Relaxed surfaces of ZrCl (R-3m)

Miller indices refer to the conventional cell with roughly a = 3.4 Å, c = 27.2 Å. A slab's termination, or an adsorbate's site, needn't be the most stable one. Unless it was free, the lattice is the bulk crystal's, which may come from another functional.

A (0001) slab with O2H added as an adsorbate (Cl8HO2Zr8), relaxed in RPBE with the first 8 atoms held:
19
Lattice="6.8734 0 0 -3.4367 5.9525 0 0 0 20.86" pbc="T T F"
Cl 0 0 6.209
Cl 3.437 0 6.209
Cl -1.718 2.976 6.209
Cl 1.718 2.976 6.209
Zr 0 1.984 7.979
Zr 3.437 1.984 7.979
Zr -1.718 4.96 7.979
Zr 1.718 4.96 7.979
Zr 1.718 0.992 10.375
Zr 5.155 0.992 10.375
Zr 0 3.968 10.375
Zr 3.437 3.968 10.371
Cl 3.437 0 12.133
Cl 1.721 2.98 12.12
Cl 5.154 2.977 12.126
Cl 3.435 5.949 12.121
O 0.098 1.989 15.119
O 1.245 1.251 15.329
H 1.364 1.27 16.304
